Relaxed point defects in AgCO2 (P21/c)

Each is one defect in a periodic cell, named by the atoms that it adds and removes. Nearby atoms may have rearranged, and its site needn't be the most stable one. Unless it was free, the lattice is the bulk crystal's, which may come from another functional.

Ag in place of one C atom (Ag25C23O48, charge -1), loosely relaxed in r2SCAN:
96
Lattice="-2.1537 -6.3079 9.2061 2.1537 -6.3079 -9.2061 10.0435 -6.3079 -0.0015" pbc="T T T"
O 8.084 -10.646 -8.179
O 3.628 -8.039 -8.11
Ag 2.194 -6.275 -7.778
Ag 7.491 -9.59 -6.018
Ag 4.471 -9.397 -6.038
O 9.736 -11.057 -5.761
O 6.273 -11.504 -5.651
O 1.748 -7.508 -5.666
O 3.031 -5.159 -5.703
O 5.267 -7.311 -5.641
C 9.094 -13.118 -4.71
C 9.822 -11.749 -4.712
C 2.448 -7.226 -4.647
C 5.849 -6.898 -4.601
C 3.062 -5.807 -4.621
C 6.341 -12.059 -4.52
O 10.447 -11.437 -3.66
O 2.676 -7.979 -3.672
O 8.816 -13.618 -3.594
O 6.83 -11.546 -3.476
O 3.705 -11.417 -3.509
O 9.124 -7.792 -3.518
O 5.964 -7.534 -3.521
O 3.559 -5.404 -3.534
Ag 0.943 -9.635 -3.258
Ag 7.767 -9.567 -3.224
Ag 4.706 -9.408 -3.223
Ag 1.346 -3.141 -3.225
O 0.563 -8.225 -1.739
Ag 9.759 -12.674 -1.464
Ag 6.692 -6.324 -1.496
Ag 3.454 -12.659 -1.423
Ag 2.862 -6.504 -1.39
Ag 6.469 -12.678 -1.333
O 8.598 -17.071 -1.109
O 1.871 -10.923 -1.05
O 5.268 -10.769 -1.089
O 8.656 -10.83 -1.139
O 7.487 -8.412 -1.068
O 4.226 -8.3 -1.088
O 5.222 -4.609 -1.086
O 1.914 -4.428 -1.107
O 7.321 -14.716 -0.993
O 0.72 -2.033 -1.003
C 8.716 -10.198 -0.051
C 8.667 -16.44 -0.018
C 7.948 -15.069 0.044
C 2.086 -10.271 -0.019
C 5.404 -10.092 -0.032
C 8.088 -8.793 -0.027
C 4.8 -8.667 -0.024
C 5.311 -3.967 -0.01
C 2.002 -3.804 -0.017
C 1.348 -2.396 0.033
C 4.649 -15.186 0.062
Ag 1.2 -8.352 0.102
O 9.249 -16.832 1.031
O 9.252 -10.599 1.018
O 2.752 -10.538 0.998
O 5.999 -10.479 1.012
O 8.22 -8.131 1.036
O 4.908 -8 1.036
O 2.572 -4.214 1.032
O 4.771 -14.542 1.141
O 8.02 -14.423 1.122
Ag 6.954 -6.275 1.297
Ag 3.611 -12.597 1.413
Ag 6.688 -12.596 1.45
Ag 3.214 -6.415 1.523
Ag 0.172 -6.215 1.517
O 1.439 -7.877 1.984
Ag 5.564 -9.289 3.146
Ag 9.015 -15.576 3.156
Ag 8.62 -9.485 3.164
Ag 1.9 -9.503 3.339
O 6.674 -7.32 3.375
O 7.406 -11.388 3.495
O 4.253 -11.168 3.457
O 6.254 -13.836 3.572
O 0.818 -4.812 3.596
O 3.542 -7.834 3.717
O -0.539 -7.153 3.771
C 4.328 -11.792 4.545
C 6.858 -13.454 4.611
C 7.501 -12.051 4.563
C 0.181 -6.837 4.749
C 0.904 -5.464 4.672
C 3.662 -7.204 4.793
O 8.082 -11.667 5.615
O 4.897 -11.386 5.601
O 0.37 -7.535 5.786
Ag 5.885 -9.383 5.991
O 3.409 -7.647 5.95
Ag 2.289 -9.662 6.113
Ag 7.669 -12.661 7.82
O 1.891 -8.481 8.239

Ag in place of one C atom (Ag25C23O48, charge +2, atomic moments summing to 1 μB), loosely relaxed in r2SCAN:
96
Lattice="-2.1537 -6.3079 9.2061 2.1537 -6.3079 -9.2061 10.0435 -6.3079 -0.0015" pbc="T T T"
O 8.108 -10.688 -8.138
O 3.659 -8.015 -8.124
Ag 2.116 -6.338 -7.774
Ag 7.585 -9.513 -5.964
Ag 4.43 -9.306 -6.049
O 6.38 -11.439 -5.694
O 9.794 -11.139 -5.707
O 1.72 -7.47 -5.656
O 2.989 -5.071 -5.725
O 5.192 -7.266 -5.612
C 9.089 -13.137 -4.57
C 6.36 -12.059 -4.592
C 9.814 -11.765 -4.609
C 2.323 -7.111 -4.601
C 5.777 -6.874 -4.565
C 3.013 -5.719 -4.631
O 3.692 -11.394 -3.643
O 3.541 -5.342 -3.554
O 6.855 -11.634 -3.516
O 10.374 -11.403 -3.54
O 2.388 -7.767 -3.53
O 9.104 -7.727 -3.475
O 5.879 -7.519 -3.489
O 9.048 -13.729 -3.449
Ag 7.759 -9.573 -3.183
Ag 4.632 -9.38 -3.24
Ag 1.326 -3.106 -3.174
Ag 0.736 -9.362 -3.064
Ag 3.879 -12.816 -1.775
Ag 6.532 -6.41 -1.419
Ag 6.695 -12.65 -1.345
Ag 9.791 -12.728 -1.325
O 1.877 -11.043 -1.332
Ag 2.912 -6.505 -1.338
O 5.268 -10.826 -1.114
O 8.723 -10.798 -1.107
O 0.365 -8.395 -1.122
O 1.98 -4.426 -1.099
O 7.282 -14.774 -1.003
O 4.077 -8.433 -1.023
O 7.382 -8.442 -1.047
O 5.183 -4.664 -1.033
O 0.794 -2.018 -1.032
C 2.277 -10.903 -0.248
C 8.685 -16.488 -0.115
C 7.968 -15.128 -0.007
C 5.368 -10.184 -0.03
C 8.655 -10.172 -0.012
C 4.694 -8.782 0.017
C 7.995 -8.792 -0.003
C 5.34 -4.008 0.027
C 2.076 -3.779 -0.027
C 1.409 -2.368 0.016
C 4.748 -15.209 0.081
O 9.503 -16.795 0.838
O 1.909 -7.179 0.842
O 2.68 -10.785 0.852
Ag 0.771 -8.766 0.879
O 5.959 -10.576 1.015
O 2.649 -4.162 1.04
O 4.945 -14.571 1.143
O 8.112 -14.483 1.069
O 9.078 -10.564 1.113
O 4.822 -8.136 1.093
O 8.118 -8.131 1.065
Ag 0.347 -5.884 1.292
Ag 6.915 -6.313 1.375
Ag 6.934 -12.594 1.462
Ag 3.632 -6.212 1.518
Ag 4.001 -12.66 1.597
Ag 8.835 -15.572 3.244
Ag 5.625 -9.339 3.156
Ag 8.645 -9.451 3.303
O 0.862 -4.779 3.447
O 7.457 -11.33 3.535
O 4.184 -11.127 3.496
Ag 1.922 -9.467 3.452
O -0.304 -7.217 3.456
O 6.317 -13.765 3.591
O 2.973 -7.544 3.571
O 6.438 -7.266 3.567
C 0.258 -6.849 4.529
C 0.934 -5.449 4.512
C 7.518 -11.959 4.631
C 4.259 -11.766 4.589
C 3.519 -7.153 4.648
C 6.877 -13.379 4.658
O 4.807 -11.363 5.648
O 0.337 -7.506 5.6
O 8.054 -11.541 5.691
O 3.54 -7.78 5.739
Ag 5.709 -9.349 5.981
Ag 2.292 -9.683 6.191
Ag 7.511 -12.782 7.811
O 6.281 -10.909 8.116
O 1.959 -8.502 8.273

Ag in place of one C atom (Ag25C23O48, charge -2, atomic moments summing to 0.8 μB), loosely relaxed in r2SCAN:
96
Lattice="-2.1537 -6.3079 9.2061 2.1537 -6.3079 -9.2061 10.0435 -6.3079 -0.0015" pbc="T T T"
O 8.068 -10.655 -8.188
O 3.575 -8.105 -8.076
Ag 2.225 -6.272 -7.774
Ag 7.495 -9.579 -6.022
Ag 4.477 -9.439 -6.04
O 6.269 -11.499 -5.676
O 9.686 -11.052 -5.737
O 1.699 -7.469 -5.656
O 5.323 -7.344 -5.67
O 3.052 -5.172 -5.727
C 9.072 -13.116 -4.675
C 9.797 -11.746 -4.689
C 2.522 -7.257 -4.707
C 3.099 -5.827 -4.651
C 5.887 -6.926 -4.622
C 6.343 -12.056 -4.547
O 2.896 -8.08 -3.854
O 8.772 -13.612 -3.563
O 10.438 -11.431 -3.649
O 3.604 -5.421 -3.567
O 3.772 -11.49 -3.546
O 6.835 -11.547 -3.501
O 9.142 -7.776 -3.501
O 6.029 -7.568 -3.549
Ag 7.791 -9.569 -3.207
Ag 4.772 -9.47 -3.215
Ag 1.347 -3.152 -3.218
Ag 0.752 -9.611 -3.045
O 1.004 -7.892 -1.929
Ag 6.696 -6.323 -1.492
Ag 3.383 -12.694 -1.407
Ag 9.728 -12.631 -1.419
Ag 2.94 -6.51 -1.446
Ag 6.443 -12.693 -1.333
O 8.63 -17.054 -1.09
O 5.326 -10.76 -1.096
O 8.569 -10.826 -1.085
O 7.511 -8.374 -1.068
O 4.364 -8.269 -1.122
O 5.241 -4.611 -1.112
O 1.935 -4.435 -1.128
O 7.352 -14.711 -0.983
O 1.918 -10.989 -1.048
O 0.707 -2.06 -0.987
C 8.662 -16.444 0.014
C 4.642 -15.208 0.038
C 2.092 -10.28 -0.018
C 8.662 -10.173 -0.01
C 5.44 -10.094 -0.033
C 8.08 -8.756 -0.009
C 4.853 -8.667 -0.032
C 5.31 -3.979 -0.029
C 2.001 -3.83 -0.027
C 7.93 -15.082 0.078
Ag 1.248 -8.261 0.06
C 1.322 -2.439 0.052
O 2.785 -10.596 0.989
O 6.01 -10.486 1.025
O 4.915 -8.016 1.044
O 2.578 -4.246 1.017
O 9.211 -16.848 1.074
O 4.741 -14.576 1.127
O 9.189 -10.56 1.066
O 8.203 -8.095 1.053
O 7.939 -14.464 1.172
Ag 6.928 -6.27 1.316
Ag 3.602 -12.622 1.368
Ag 6.67 -12.595 1.457
Ag 3.171 -6.472 1.49
Ag 0.042 -6.173 1.497
O 1.324 -7.801 2.039
Ag 5.554 -9.301 3.136
Ag 8.999 -15.573 3.169
Ag 1.832 -9.503 3.234
Ag 8.618 -9.468 3.295
O 6.654 -7.325 3.412
O 7.361 -11.359 3.521
O 4.228 -11.163 3.466
O 6.264 -13.825 3.592
O 0.736 -4.782 3.632
O 3.556 -7.839 3.7
O -0.632 -7.124 3.813
C 4.316 -11.799 4.542
C 6.862 -13.434 4.633
C 7.472 -12.016 4.587
C 0.886 -5.475 4.675
C 3.675 -7.204 4.771
C 0.142 -6.836 4.755
O 8.042 -11.622 5.644
O 4.87 -11.392 5.609
O 0.376 -7.559 5.769
O 3.441 -7.667 5.928
Ag 2.275 -9.656 6.035
Ag 5.774 -9.366 5.982
Ag 7.738 -12.636 7.837
O 1.909 -8.505 8.201

Ag in place of one O atom (Ag25C24O47, charge +1), loosely relaxed in r2SCAN:
96
Lattice="-2.1537 -6.3079 9.2061 2.1537 -6.3079 -9.2061 10.0435 -6.3079 -0.0015" pbc="T T T"
O 8.027 -10.459 -8.153
Ag 2.239 -6.556 -7.929
Ag 4.17 -9.551 -6.003
Ag 7.481 -9.2 -6.029
O 9.566 -11.382 -5.688
O 6.33 -11.097 -5.658
O 5.048 -7.494 -5.622
O 1.891 -7.252 -5.583
C 9.04 -13.445 -4.58
C 9.666 -12.029 -4.609
C 6.469 -11.746 -4.587
C 5.649 -7.11 -4.575
C 2.454 -6.869 -4.517
C 3.071 -5.429 -4.533
O 3.581 -11.668 -3.58
O 10.226 -11.634 -3.551
O 7.093 -11.378 -3.554
O 3.763 -5.12 -3.556
O 9.146 -14.105 -3.511
O 5.743 -7.749 -3.496
O 2.534 -7.518 -3.442
Ag 4.425 -9.615 -3.177
Ag 1.309 -9.395 -3.187
Ag 8.03 -9.379 -3.234
Ag 1.207 -3.365 -3.213
Ag 6.79 -12.679 -1.436
Ag 3.132 -12.603 -1.377
Ag 9.79 -12.626 -1.356
Ag 3.433 -6.424 -1.39
Ag 6.426 -6.321 -1.371
O 2.001 -4.661 -1.157
O 5.263 -10.975 -1.092
O 1.901 -10.708 -1.09
O 8.612 -10.702 -1.108
O 5.272 -4.384 -1.105
O 0.84 -2.202 -1.072
O 7.533 -14.794 -1.021
O 4.141 -8.518 -1.011
O 0.704 -8.305 -0.988
O 7.369 -8.325 -1.017
C 8.751 -16.612 -0.053
C 2.068 -4.019 -0.073
C 8.082 -15.215 0.031
C 4.66 -14.968 0.023
C 5.381 -10.319 -0.025
C 1.964 -10.078 -0.003
C 8.67 -10.071 -0.017
C 4.714 -8.921 0.037
C 7.992 -8.675 0.021
C 5.33 -3.752 -0.013
C 1.397 -2.627 -0.024
C 1.309 -8.675 0.057
O 9.43 -16.986 0.956
O 6.019 -10.679 1.007
O 9.229 -10.469 1.042
O 2.645 -4.387 0.988
O 8.137 -14.602 1.135
O 4.726 -14.311 1.098
O 2.506 -10.508 1.062
O 4.788 -8.291 1.13
O 1.401 -8.04 1.141
O 8.098 -8.002 1.089
O 1.457 -2.015 1.082
Ag 6.986 -12.659 1.359
Ag 3.169 -12.634 1.437
Ag 3.622 -6.351 1.4
Ag -0.03 -6.259 1.443
Ag 6.605 -6.254 1.447
Ag 0.43 -10.685 2.97
Ag 2.811 -9.333 3.112
Ag 5.646 -9.622 3.178
Ag 9.013 -9.331 3.186
Ag 8.148 -15.58 3.36
O 4.08 -11.387 3.474
O 7.59 -11.116 3.523
O 0.777 -5.105 3.489
O 6.38 -13.521 3.583
O 6.299 -7.503 3.57
O -0.541 -7.446 3.61
O 3.071 -7.213 3.62
C 6.953 -13.14 4.645
C 4.162 -12.016 4.568
C 7.667 -11.769 4.598
C 0.173 -7.146 4.608
C 0.856 -5.749 4.57
C 3.675 -6.842 4.665
O 4.741 -11.617 5.614
O 8.293 -11.422 5.639
O 0.355 -7.847 5.638
O 7.012 -13.783 5.727
O 3.793 -7.51 5.726
Ag 5.618 -9.595 6.01
Ag 2.531 -9.348 6.027
Ag 8 -12.697 7.72
O 6.449 -10.974 8.105
O 1.918 -8.294 8.173

Ag in place of one O atom (Ag25C24O47, charge +3), loosely relaxed in r2SCAN:
96
Lattice="-2.1537 -6.3079 9.2061 2.1537 -6.3079 -9.2061 10.0435 -6.3079 -0.0015" pbc="T T T"
O 8.007 -10.507 -8.162
Ag 2.2 -6.513 -7.977
Ag 4.149 -9.547 -6.004
Ag 7.508 -9.211 -6.031
O 9.629 -11.38 -5.683
O 6.334 -11.094 -5.675
O 4.999 -7.487 -5.61
O 1.888 -7.211 -5.605
C 9.046 -13.424 -4.565
C 9.694 -12.009 -4.594
C 6.47 -11.733 -4.597
C 5.631 -7.118 -4.573
C 2.406 -6.874 -4.519
C 3.061 -5.408 -4.464
O 3.547 -11.683 -3.559
O 7.089 -11.357 -3.565
O 9.164 -14.095 -3.506
O 10.251 -11.619 -3.528
O 5.73 -7.753 -3.494
O 3.777 -5.105 -3.545
O 2.489 -7.493 -3.442
Ag 1.224 -3.372 -3.274
Ag 4.42 -9.636 -3.178
Ag 8.028 -9.367 -3.24
Ag 1.288 -9.402 -3.129
Ag 6.739 -12.677 -1.429
Ag 3.133 -12.62 -1.361
Ag 6.443 -6.331 -1.368
Ag 9.774 -12.648 -1.34
Ag 3.302 -6.437 -1.271
O 2.088 -4.6 -1.199
O 5.274 -10.921 -1.12
O 8.628 -10.718 -1.118
O 5.317 -4.388 -1.136
O 0.841 -2.189 -1.13
O 7.555 -14.772 -1.048
O 1.949 -10.716 -1.022
O 4.153 -8.458 -1.036
O 0.77 -8.297 -0.976
O 7.404 -8.325 -1.034
C 2.073 -3.98 -0.093
C 1.371 -2.6 -0.063
C 8.729 -16.607 -0.045
C 8.073 -15.2 0.018
C 4.674 -14.992 0.019
C 5.35 -10.287 -0.038
C 8.67 -10.094 -0.023
C 4.672 -8.892 0.031
C 7.991 -8.697 0.017
C 5.344 -3.775 -0.028
C 1.906 -10.119 0.08
C 1.279 -8.704 0.111
O 9.326 -17.009 1.011
O 5.953 -10.67 1.008
O 9.213 -10.499 1.044
O 2.586 -4.37 0.99
O 1.383 -1.992 1.048
O 8.105 -14.585 1.123
O 4.724 -14.354 1.106
O 4.687 -8.292 1.146
O 8.06 -8.047 1.104
O 2.324 -10.593 1.191
O 1.306 -8.091 1.211
Ag 6.966 -12.637 1.335
Ag 3.228 -12.676 1.43
Ag 6.654 -6.263 1.431
Ag 0.013 -6.24 1.431
Ag 3.624 -6.296 1.451
Ag 0.526 -10.602 3.012
Ag 5.79 -9.605 3.13
Ag 9.063 -9.353 3.171
Ag 2.985 -9.338 3.154
Ag 8.184 -15.597 3.295
O 6.398 -13.53 3.545
O 4.016 -11.381 3.47
O 7.607 -11.118 3.499
O 0.79 -5.126 3.494
O -0.532 -7.466 3.603
O 6.295 -7.461 3.586
O 3.081 -7.224 3.629
C 6.971 -13.155 4.608
C 4.145 -12.017 4.558
C 7.683 -11.776 4.575
C 0.196 -7.181 4.593
C 0.855 -5.771 4.576
C 3.684 -6.834 4.67
O 4.744 -11.614 5.589
O 8.309 -11.433 5.614
O 0.407 -7.912 5.602
O 7.04 -13.805 5.685
O 3.811 -7.49 5.736
Ag 5.65 -9.601 5.985
Ag 2.596 -9.341 6.068
Ag 7.955 -12.709 7.682
O 6.491 -10.945 8.093
O 1.945 -8.299 8.168

Ag in place of one O atom (Ag25C24O47, charge -1), relaxed in r2SCAN:
96
Lattice="-2.1537 -6.3079 9.2061 2.1537 -6.3079 -9.2061 10.0435 -6.3079 -0.0015" pbc="T T T"
O 8.156 -10.656 -8.178
Ag 1.896 -6.202 -7.948
Ag 7.729 -9.468 -6.041
Ag 4.333 -9.483 -5.943
O 6.336 -11.255 -5.701
O 9.694 -11.277 -5.7
O 1.78 -7.366 -5.708
O 5.193 -7.429 -5.558
C 2.417 -6.989 -4.686
C 3.071 -5.59 -4.742
C 9.136 -13.334 -4.587
C 6.426 -11.907 -4.627
C 9.803 -11.936 -4.63
C 5.815 -7.043 -4.526
O 3.669 -5.202 -3.696
O 3.72 -11.605 -3.555
O 10.415 -11.565 -3.589
O 7.012 -11.538 -3.572
O 2.563 -7.641 -3.616
O 9.258 -14.008 -3.531
O 5.948 -7.69 -3.454
Ag 1.348 -9.535 -3.258
Ag 4.486 -9.486 -3.161
Ag 7.908 -9.521 -3.189
Ag 1.199 -3.2 -3.148
Ag 3.228 -6.188 -1.474
Ag 10.148 -12.793 -1.439
Ag 6.154 -12.497 -1.363
Ag 7.305 -6.324 -1.402
O 8.765 -16.318 -1.233
O 2.148 -10.911 -1.163
O 5.088 -10.638 -1.11
O 1.085 -8.445 -1.096
O 4.088 -8.176 -1.074
O 5.446 -4.618 -1.132
O 1.953 -4.371 -1.128
O 8.667 -11.158 -1.046
Ag 9.738 -8.094 -1.044
O 7.104 -14.368 -0.87
O 7.348 -8.788 -0.926
C 8.711 -15.878 -0.051
C 2.162 -10.305 -0.059
C 4.669 -15.244 0.015
C 8.732 -10.514 0.044
C 5.163 -10.01 -0.024
C 1.584 -8.879 -0.025
C 4.654 -8.569 -0.018
C 5.44 -3.983 -0.045
C 1.985 -3.826 0.014
C 7.838 -14.648 0.119
C 7.927 -9.209 0.142
C 1.221 -2.519 0.2
O 9.336 -16.339 0.937
O 2.599 -10.758 1.037
O 2.546 -4.286 1.044
O 4.641 -14.652 1.132
O 9.329 -10.889 1.099
O 5.604 -10.45 1.07
O 1.648 -8.261 1.074
O 4.801 -7.919 1.051
O 7.949 -14.007 1.199
O 7.836 -8.632 1.264
Ag 7.015 -6.406 1.344
O 1.353 -1.947 1.301
Ag 3.52 -12.73 1.382
Ag 0.374 -6.469 1.388
Ag 3.439 -6.223 1.397
Ag 6.441 -12.411 1.452
Ag 8.82 -15.74 3.189
Ag 2.259 -9.488 3.173
Ag 9.039 -9.534 3.158
Ag 5.44 -9.395 3.211
O 0.814 -11.255 3.386
O 4.156 -11.292 3.536
O 7.436 -11.22 3.484
O 0.88 -5.026 3.522
O 6.246 -13.648 3.55
O -0.267 -7.448 3.581
O 3.053 -7.406 3.565
O 6.344 -7.373 3.585
C 6.974 -13.337 4.535
C 7.632 -11.927 4.503
C 4.301 -11.941 4.61
C 0.336 -7.08 4.626
C 3.62 -7.002 4.617
C 0.985 -5.673 4.606
O 7.188 -14.079 5.531
O 8.342 -11.586 5.496
O 4.927 -11.538 5.63
O 0.454 -7.761 5.683
O 3.708 -7.637 5.704
Ag 2.461 -9.536 6.019
Ag 5.487 -9.349 6.016
Ag 7.798 -11.863 7.789
Ag 0.155 -7.015 8.014
O 1.953 -8.528 8.169

Ag in place of one O atom (Ag25C24O47, charge +2, atomic moments summing to 0.9 μB), loosely relaxed in r2SCAN:
96
Lattice="-2.1537 -6.3079 9.2061 2.1537 -6.3079 -9.2061 10.0435 -6.3079 -0.0015" pbc="T T T"
O 8.008 -10.493 -8.167
Ag 2.186 -6.527 -7.955
Ag 4.153 -9.547 -5.997
Ag 7.524 -9.215 -6.031
O 9.612 -11.372 -5.688
O 6.326 -11.087 -5.667
O 5.008 -7.488 -5.609
O 1.882 -7.211 -5.611
C 9.044 -13.42 -4.576
C 9.69 -12.011 -4.604
C 6.468 -11.734 -4.594
C 5.637 -7.114 -4.574
C 2.415 -6.864 -4.53
C 3.064 -5.412 -4.498
O 3.562 -11.677 -3.57
O 7.096 -11.365 -3.565
O 3.759 -5.102 -3.556
O 9.169 -14.097 -3.519
O 10.258 -11.625 -3.545
O 5.741 -7.748 -3.494
O 2.499 -7.493 -3.455
Ag 4.431 -9.629 -3.176
Ag 1.296 -9.401 -3.153
Ag 8.016 -9.368 -3.228
Ag 1.2 -3.35 -3.229
Ag 6.784 -12.663 -1.435
Ag 3.139 -12.616 -1.376
Ag 9.784 -12.638 -1.355
Ag 6.42 -6.331 -1.376
Ag 3.326 -6.437 -1.306
O 2.06 -4.61 -1.178
O 5.259 -10.945 -1.106
O 8.616 -10.706 -1.116
O 5.296 -4.387 -1.135
O 0.836 -2.188 -1.102
O 7.542 -14.785 -1.044
O 1.941 -10.711 -1.044
O 4.145 -8.479 -1.026
O 0.749 -8.298 -0.97
O 7.379 -8.321 -1.019
C 8.725 -16.617 -0.053
C 2.068 -3.985 -0.079
C 8.069 -15.212 0.017
C 4.667 -14.985 0.015
C 5.353 -10.301 -0.031
C 8.666 -10.081 -0.021
C 4.672 -8.908 0.038
C 7.98 -8.689 0.026
C 5.334 -3.769 -0.031
C 1.373 -2.603 -0.04
C 1.91 -10.114 0.059
C 1.276 -8.703 0.107
O 9.324 -17.02 0.999
O 5.976 -10.674 1.007
O 9.222 -10.483 1.04
O 2.603 -4.366 0.998
O 8.111 -14.6 1.123
O 4.73 -14.339 1.096
O 8.057 -8.036 1.11
O 1.396 -1.992 1.068
O 2.346 -10.585 1.164
O 4.692 -8.305 1.15
O 1.314 -8.097 1.21
Ag 6.971 -12.652 1.349
Ag 3.204 -12.676 1.428
Ag -0.024 -6.252 1.435
Ag 3.615 -6.308 1.443
Ag 6.618 -6.262 1.438
Ag 0.58 -10.601 2.97
Ag 5.813 -9.617 3.145
Ag 3.017 -9.33 3.149
Ag 9.054 -9.343 3.178
Ag 8.225 -15.609 3.312
O 4.023 -11.383 3.462
O 7.626 -11.136 3.506
O 0.782 -5.116 3.491
O 6.385 -13.527 3.569
O -0.532 -7.463 3.609
O 6.281 -7.459 3.581
O 3.07 -7.216 3.631
C 6.972 -13.158 4.627
C 4.146 -12.014 4.553
C 7.69 -11.787 4.586
C 0.2 -7.173 4.596
C 0.857 -5.762 4.571
C 3.681 -6.831 4.67
O 4.739 -11.606 5.585
O 8.31 -11.436 5.628
O 0.413 -7.9 5.605
O 7.044 -13.811 5.702
O 3.815 -7.493 5.731
Ag 5.648 -9.595 5.983
Ag 2.578 -9.335 6.05
Ag 7.971 -12.702 7.699
O 6.486 -10.952 8.082
O 1.924 -8.303 8.167

C in place of one Ag atom (Ag23C25O48, charge +1), loosely relaxed in r2SCAN:
96
Lattice="-2.1537 -6.3079 9.2061 2.1537 -6.3079 -9.2061 10.0435 -6.3079 -0.0015" pbc="T T T"
O 8.015 -10.408 -8.124
Ag 7.909 -9.303 -5.976
Ag 4.183 -9.624 -5.906
O 5.043 -7.567 -5.759
O 9.603 -11.407 -5.71
O 6.396 -11.058 -5.656
O 1.945 -7.206 -5.648
C 5.673 -7.201 -4.702
C 9.008 -13.445 -4.57
C 9.675 -12.048 -4.63
C 6.486 -11.719 -4.586
C 2.508 -6.838 -4.592
C 3.191 -5.438 -4.606
O 5.776 -7.872 -3.657
O 10.246 -11.646 -3.573
O 9.131 -14.105 -3.504
O 7.078 -11.354 -3.53
O 2.601 -7.486 -3.505
O 3.773 -5.078 -3.54
Ag 1.043 -3.336 -3.502
O 3.552 -11.728 -3.444
Ag 1.32 -9.297 -3.21
Ag 4.39 -9.653 -3.103
Ag 8.002 -9.331 -3.146
Ag 3.57 -6.413 -1.459
Ag 6.72 -12.644 -1.4
Ag 9.694 -12.589 -1.35
Ag 6.497 -6.252 -1.384
Ag 3.042 -12.635 -1.331
O 0.595 -2.55 -1.252
O 7.412 -14.761 -1.059
O 2.036 -10.548 -1.108
O 5.203 -4.354 -1.052
O 5.158 -11.026 -0.987
O 8.441 -10.733 -0.985
O 4.275 -8.477 -1.043
O 7.398 -8.264 -0.99
O 0.671 -8.238 -0.998
O 1.878 -4.962 -1.009
C 1.303 -2.841 -0.334
C 8.695 -16.57 -0.136
C 1.997 -4.159 -0.056
C 8.013 -15.183 -0.035
C 5.346 -10.323 0.043
C 2.018 -9.938 -0.008
C 4.761 -8.889 0.047
C 1.292 -8.571 0.048
C 5.289 -3.707 0.029
C 4.635 -14.903 0.056
C 8.605 -10.048 0.06
C 7.955 -8.639 0.083
C 1.668 -13.182 0.246
O 1.636 -1.809 0.62
O 9.404 -16.972 0.812
O 2.625 -4.275 1.028
O 8.122 -14.568 1.065
O 4.7 -14.209 1.092
O 5.988 -10.667 1.075
O 9.294 -10.389 1.066
O 2.58 -10.331 1.06
O 4.803 -8.243 1.128
O 1.375 -7.92 1.123
O 8.029 -7.992 1.155
Ag 3.675 -6.284 1.416
Ag 6.676 -6.206 1.44
Ag 6.916 -12.67 1.452
Ag -0.146 -6.227 1.496
Ag 2.855 -12.373 1.73
Ag 8.913 -15.984 2.928
Ag 5.363 -9.542 3.207
Ag 2.202 -9.195 3.228
Ag 8.921 -9.223 3.205
O 4.13 -11.483 3.377
O 0.996 -11.087 3.526
O 7.62 -11.083 3.641
O -0.395 -7.545 3.603
O 6.219 -7.494 3.604
O 3.093 -7.194 3.59
O 0.797 -5.135 3.615
O 6.516 -13.559 3.716
C 4.183 -12.112 4.483
C 3.666 -6.815 4.649
C 7.714 -11.731 4.715
C 0.144 -7.171 4.676
C 0.836 -5.789 4.688
C 7.048 -13.133 4.779
O 4.717 -11.686 5.531
O 3.738 -7.466 5.726
O 8.324 -11.363 5.765
O 0.169 -7.827 5.761
O 7.094 -13.737 5.886
Ag 5.589 -9.609 5.993
Ag 2.591 -9.383 6.006
Ag 8.076 -12.452 8.016
O 6.372 -10.913 7.986
O 1.896 -8.27 8.174
